Relaxed structures: Pnma LaCrO3(100) on Pnma NdScO3(100)

1 cell of LaCrO3(100) on 1 of NdScO3(100), with [001] along [001]; the film is strained by +3.4% and +1.1% in the plane and −1.6% along its normal. The learned potential PET-MAD placed the film on the substrate, for up to three pairs of terminations. DFT then relaxed up to 6 Å on each side of the interface, with the rest of the substrate held and the rest of the film rigid, and the same atoms of each slab alone.

The interface (14 Cr, 14 La, 14 Nd, 84 O and 14 Sc atoms), relaxed in r2SCAN+rVV10:
140
Lattice="5.5714 0 0 0 8.0038 0 0 0 51.84" pbc="T T F"
O 3.626 0.116 6.762
O 3.626 3.89 6.762
O 0.483 2.003 7.37
Nd 2.861 6.007 7.444
Sc 5.404 0.096 7.708
Sc 5.404 3.91 7.707
O 5.21 6.005 7.722
Nd 2.752 2.006 7.835
O 1.609 4.393 8.832
O 1.608 7.613 8.834
O 4.474 0.385 9.443
O 4.472 3.614 9.441
Nd 0.096 6.004 10.229
O 2.223 2.002 10.345
Sc 2.748 0.015 10.556
Sc 2.747 3.989 10.556
O 3.317 6.004 10.687
Nd 5.493 2.002 10.895
O 1.1 4.459 11.748
O 1.1 7.546 11.748
O 3.886 0.458 12.338
O 3.886 3.544 12.338
Nd 2.701 6.003 13.164
O 0.606 2.001 13.26
Sc 0 0 13.492
Sc 0 4.002 13.492
O 4.965 6.003 13.724
Nd 2.87 2.001 13.819
O 1.685 4.459 14.646
O 1.685 7.546 14.646
O 4.471 0.458 15.236
O 4.471 3.544 15.236
Nd 0.084 6.003 16.062
O 2.179 2.001 16.157
Sc 2.786 0 16.39
Sc 2.786 4.002 16.39
O 3.392 6.003 16.622
Nd 5.487 2.001 16.717
O 1.1 4.459 17.544
O 1.1 7.546 17.544
O 3.886 0.458 18.134
O 3.886 3.544 18.134
Nd 2.701 6.003 18.96
O 0.606 2.001 19.055
Sc 0 0 19.287
Sc 0 4.002 19.287
O 4.965 6.003 19.52
Nd 2.87 2.001 19.615
O 1.685 4.459 20.441
O 1.685 7.546 20.441
O 4.471 0.452 21.028
O 4.471 3.548 21.027
Nd 0.089 6.002 21.862
O 2.183 2 21.969
Sc 2.792 4.008 22.192
Sc 2.792 7.996 22.192
Nd 5.477 2 22.514
O 3.398 6.002 22.47
O 1.121 4.458 23.354
O 1.121 7.545 23.354
O 3.913 0.471 23.893
O 3.912 3.526 23.893
Nd 2.722 6 24.844
O 0.56 1.999 24.932
Sc 5.567 4.014 25.051
Sc 5.567 7.986 25.051
O 5.017 6 25.306
Nd 2.864 1.998 25.401
O 1.681 4.342 26.257
O 1.681 7.659 26.258
O 4.36 0.391 26.713
O 4.36 3.605 26.713
O 2.39 1.998 27.845
La 0.043 6 27.758
Cr 2.813 4.012 27.856
Cr 2.813 7.987 27.857
O 3.209 5.999 27.978
La 5.546 1.998 28.068
O 1.216 4.285 29.026
O 1.216 7.714 29.026
O 4.006 0.287 29.412
O 4.008 3.707 29.412
La 2.774 5.999 30.458
O 0.372 1.997 30.569
Cr 0.007 4.009 30.573
O 5.216 6 30.616
Cr 0.007 7.99 30.574
La 2.819 1.998 30.688
O 1.571 4.285 31.748
O 1.571 7.714 31.748
O 4.36 0.275 32.092
O 4.36 3.72 32.091
O 2.42 1.997 33.223
La 0.037 5.999 33.162
Cr 2.8 3.998 33.263
O 3.179 6 33.303
Cr 2.799 8.001 33.263
La 5.562 1.998 33.363
O 1.245 4.279 34.451
O 1.241 7.72 34.451
O 4.027 0.277 34.768
O 4.031 3.717 34.764
O 0.393 1.998 35.916
La 2.776 5.999 35.854
Cr 0.013 3.999 35.955
O 5.206 5.999 35.993
Cr 0.014 8 35.954
La 2.822 1.998 36.055
O 1.568 4.279 37.143
O 1.571 7.719 37.142
O 4.357 0.276 37.46
O 4.353 3.718 37.457
La 0.037 5.999 38.545
O 2.42 1.997 38.606
Cr 2.8 3.998 38.646
Cr 2.799 8.001 38.646
La 5.562 1.998 38.747
O 3.179 6 38.686
O 1.245 4.279 39.835
O 1.241 7.72 39.834
O 4.049 0.283 40.179
O 4.053 3.709 40.177
La 2.8 6 41.194
O 0.362 1.998 41.403
Cr 0.014 4.012 41.384
O 5.221 5.998 41.388
Cr 0.013 7.989 41.383
La 2.887 1.998 41.512
O 1.628 4.29 42.412
O 1.627 7.703 42.411
O 4.39 0.237 43.032
O 4.39 3.756 43.033
O 2.579 1.995 43.925
Cr 2.688 4.099 43.979
La 0.116 6.002 44.01
Cr 2.685 7.904 43.979
O 3.238 6.001 44.087
La 0.248 2 44.21
O 1.13 4.098 45.035
O 1.127 7.899 45.038

The strained slab of Pnma LaCrO3(100) alone (14 Cr, 14 La and 42 O atoms), relaxed in r2SCAN+rVV10:
70
Lattice="5.5714 0 0 0 8.0038 0 0 0 32" pbc="T T F"
O 4.579 0.099 7
O 4.586 3.901 7.001
La 5.438 6.002 7.835
O 2.532 2.002 7.928
Cr 2.962 0.054 7.986
La 5.545 2 8.001
Cr 2.966 3.948 7.985
O 3.056 5.999 8.017
O 1.209 4.229 9.01
O 1.207 7.777 9.005
O 3.926 0.236 9.568
O 3.927 3.764 9.567
La 2.716 6.001 10.483
Cr 0.008 0 10.597
O 0.328 2 10.572
Cr 0.01 4.002 10.596
O 5.235 6.003 10.587
La 2.761 2.001 10.742
O 1.565 4.269 11.771
O 1.565 7.735 11.769
O 4.381 0.259 12.151
O 4.382 3.744 12.15
La 0.03 6.003 13.198
Cr 2.791 0 13.299
O 2.413 2 13.258
Cr 2.793 4.002 13.298
O 3.172 6.003 13.338
La 5.554 2.001 13.399
O 1.238 4.282 14.487
O 1.234 7.723 14.486
O 4.02 0.28 14.804
O 4.024 3.72 14.8
La 2.769 6.003 15.889
Cr 0.006 0 15.99
O 0.386 2.001 15.951
Cr 0.006 4.002 15.99
O 5.198 6.002 16.028
La 2.815 2.001 16.09
O 1.561 4.282 17.179
O 1.563 7.722 17.177
O 4.35 0.28 17.496
O 4.346 3.721 17.492
O 2.413 2 18.642
La 0.03 6.003 18.581
Cr 2.791 0 18.682
Cr 2.793 4.002 18.681
O 3.172 6.003 18.722
La 5.554 2.001 18.782
O 1.238 4.282 19.87
O 1.234 7.723 19.87
O 4.042 0.286 20.215
O 4.046 3.712 20.212
La 2.792 6.003 21.229
O 0.354 2.001 21.439
Cr 0.007 4.015 21.42
O 5.213 6.002 21.423
Cr 0.006 7.992 21.419
La 2.879 2.001 21.547
O 1.621 4.294 22.448
O 1.619 7.706 22.447
O 4.383 0.24 23.068
O 4.383 3.76 23.069
O 2.571 1.998 23.96
Cr 2.681 4.103 24.015
La 0.109 6.006 24.046
Cr 2.678 7.907 24.015
O 3.231 6.004 24.122
La 0.24 2.003 24.246
O 1.123 4.101 25.07
O 1.119 7.902 25.073

The interface (14 Cr, 14 La, 14 Nd, 84 O and 14 Sc atoms), relaxed in r2SCAN+rVV10:
140
Lattice="5.5714 0 0 0 8.0038 0 0 0 51.84" pbc="T T F"
O 3.626 0.116 6.723
O 3.626 3.89 6.723
O 0.483 2.003 7.332
Nd 2.861 6.007 7.406
Sc 5.404 0.096 7.67
Sc 5.404 3.91 7.668
O 5.21 6.005 7.684
Nd 2.752 2.006 7.797
O 1.609 4.393 8.794
O 1.608 7.613 8.796
O 4.474 0.385 9.405
O 4.472 3.614 9.402
Nd 0.096 6.004 10.191
O 2.223 2.002 10.306
Sc 2.748 0.015 10.518
Sc 2.747 3.989 10.518
O 3.317 6.004 10.649
Nd 5.493 2.002 10.856
O 1.1 4.459 11.71
O 1.1 7.546 11.71
O 3.886 0.458 12.3
O 3.886 3.544 12.3
Nd 2.701 6.003 13.126
O 0.606 2.001 13.221
Sc 0 0 13.454
Sc 0 4.002 13.454
O 4.965 6.003 13.686
Nd 2.87 2.001 13.781
O 1.685 4.459 14.607
O 1.685 7.546 14.607
O 4.471 0.458 15.197
O 4.471 3.544 15.197
Nd 0.084 6.003 16.024
O 2.179 2.001 16.119
Sc 2.786 0 16.351
Sc 2.786 4.002 16.351
O 3.392 6.003 16.584
Nd 5.487 2.001 16.679
O 1.1 4.459 17.505
O 1.1 7.546 17.505
O 3.886 0.458 18.095
O 3.886 3.544 18.095
Nd 2.701 6.003 18.921
O 0.606 2.001 19.017
Sc 0 0 19.249
Sc 0 4.002 19.249
O 4.965 6.003 19.481
Nd 2.87 2.001 19.577
O 1.685 4.459 20.403
O 1.685 7.546 20.403
O 4.471 0.452 20.99
O 4.471 3.548 20.989
Nd 0.089 6.002 21.823
O 2.183 2 21.931
Sc 2.792 4.007 22.153
Sc 2.792 7.995 22.153
O 3.398 6.001 22.431
Nd 5.477 1.999 22.475
O 1.121 4.457 23.315
O 1.121 7.544 23.316
O 3.912 0.471 23.855
O 3.912 3.526 23.855
Nd 2.722 6 24.805
O 0.56 1.998 24.894
Sc 5.567 4.014 25.013
Sc 5.567 7.986 25.013
O 5.017 6 25.268
Nd 2.864 1.998 25.363
O 1.681 4.341 26.219
O 1.681 7.658 26.219
O 4.36 0.39 26.675
O 4.36 3.604 26.675
La 0.043 5.999 27.719
O 2.39 1.998 27.807
Cr 2.813 4.011 27.818
Cr 2.813 7.986 27.818
O 3.209 5.999 27.939
La 5.546 1.997 28.029
O 1.216 4.284 28.988
O 1.216 7.713 28.987
O 4.007 0.286 29.374
O 4.008 3.707 29.374
La 2.774 5.998 30.419
O 0.372 1.996 30.531
Cr 0.007 4.007 30.535
Cr 0.007 7.989 30.535
La 2.819 1.996 30.65
O 5.217 5.998 30.578
O 1.571 4.283 31.709
O 1.572 7.713 31.708
O 4.361 0.274 32.054
O 4.361 3.719 32.053
La 0.038 5.998 33.123
O 2.421 1.996 33.184
Cr 2.801 3.997 33.224
Cr 2.799 8 33.224
La 5.562 1.997 33.324
O 3.18 5.998 33.264
O 1.246 4.277 34.412
O 1.242 7.719 34.412
O 4.027 0.276 34.729
O 4.032 3.715 34.725
La 2.776 5.998 35.815
O 0.394 1.996 35.877
Cr 0.014 3.998 35.916
Cr 0.014 7.999 35.915
La 2.823 1.997 36.016
O 5.206 5.998 35.954
O 1.569 4.278 37.104
O 1.571 7.718 37.103
O 4.358 0.275 37.421
O 4.354 3.716 37.418
La 0.038 5.998 38.507
O 2.421 1.996 38.567
Cr 2.801 3.997 38.607
O 3.18 5.998 38.647
Cr 2.799 8 38.607
La 5.562 1.997 38.708
O 1.246 4.277 39.796
O 1.242 7.719 39.795
O 4.089 0.312 40.01
O 4.032 3.642 40.173
Cr 0.045 3.999 41.269
O 5.145 5.891 41.346
La 2.737 6.114 41.267
Cr 5.541 7.955 41.304
O 0.333 2.021 41.403
La 2.843 1.974 41.471
O 1.617 4.232 42.403
O 4.065 0.167 42.493
O 1.274 7.624 42.63
O 4.282 3.725 43.255
Cr 2.639 4.166 44.029
La 0.065 5.94 43.979
O 2.498 1.636 44.14
La 0.196 1.91 44.102
O 3.018 6.073 44.086
Cr 3.25 7.949 44.163
O 1.127 4.036 45.039
O 4.901 7.963 45.075

The strained slab of Pnma LaCrO3(100) alone (14 Cr, 14 La and 42 O atoms), relaxed in r2SCAN+rVV10:
70
Lattice="5.5714 0 0 0 8.0038 0 0 0 32" pbc="T T F"
O 4.583 0.096 6.963
O 4.585 3.899 6.963
La 5.437 6 7.799
Cr 2.963 0.05 7.949
O 2.534 1.998 7.894
Cr 2.965 3.946 7.949
La 5.544 1.998 7.963
O 3.054 5.999 7.979
O 1.209 4.226 8.972
O 1.207 7.775 8.97
O 3.926 0.231 9.53
O 3.926 3.765 9.53
La 2.717 6 10.446
O 0.328 1.998 10.533
O 5.237 6 10.549
Cr 0.01 3.999 10.558
Cr 0.01 8.001 10.559
La 2.762 1.998 10.702
O 1.566 4.266 11.734
O 1.566 7.733 11.733
O 4.383 0.256 12.113
O 4.383 3.741 12.112
O 2.414 1.998 13.22
La 0.031 6 13.16
Cr 2.794 3.999 13.26
O 3.173 6 13.3
Cr 2.792 8.002 13.261
La 5.556 1.998 13.361
O 1.239 4.279 14.449
O 1.235 7.721 14.448
O 4.021 0.278 14.766
O 4.025 3.717 14.762
O 0.387 1.998 15.914
La 2.77 6 15.851
Cr 0.007 4 15.952
O 5.199 6 15.99
Cr 0.008 8.001 15.952
La 2.816 1.999 16.052
O 1.562 4.28 17.141
O 1.565 7.72 17.139
O 4.351 0.277 17.458
O 4.347 3.719 17.454
La 0.031 6 18.543
O 2.414 1.998 18.604
Cr 2.794 3.999 18.644
Cr 2.792 8.002 18.644
La 5.556 1.998 18.744
O 3.173 6 18.684
O 1.239 4.279 19.832
O 1.235 7.721 19.832
O 4.082 0.314 20.047
O 4.026 3.644 20.209
Cr 0.038 4.001 21.305
La 2.731 6.116 21.304
Cr 5.534 7.957 21.34
O 0.326 2.023 21.439
O 5.139 5.893 21.382
La 2.836 1.976 21.508
O 1.611 4.234 22.44
O 4.058 0.169 22.53
O 1.267 7.626 22.666
O 4.275 3.727 23.291
La 0.058 5.942 24.015
La 0.19 1.912 24.138
Cr 2.633 4.168 24.066
O 3.011 6.075 24.123
O 2.492 1.638 24.177
Cr 3.243 7.951 24.199
O 1.12 4.038 25.076
O 4.895 7.965 25.112
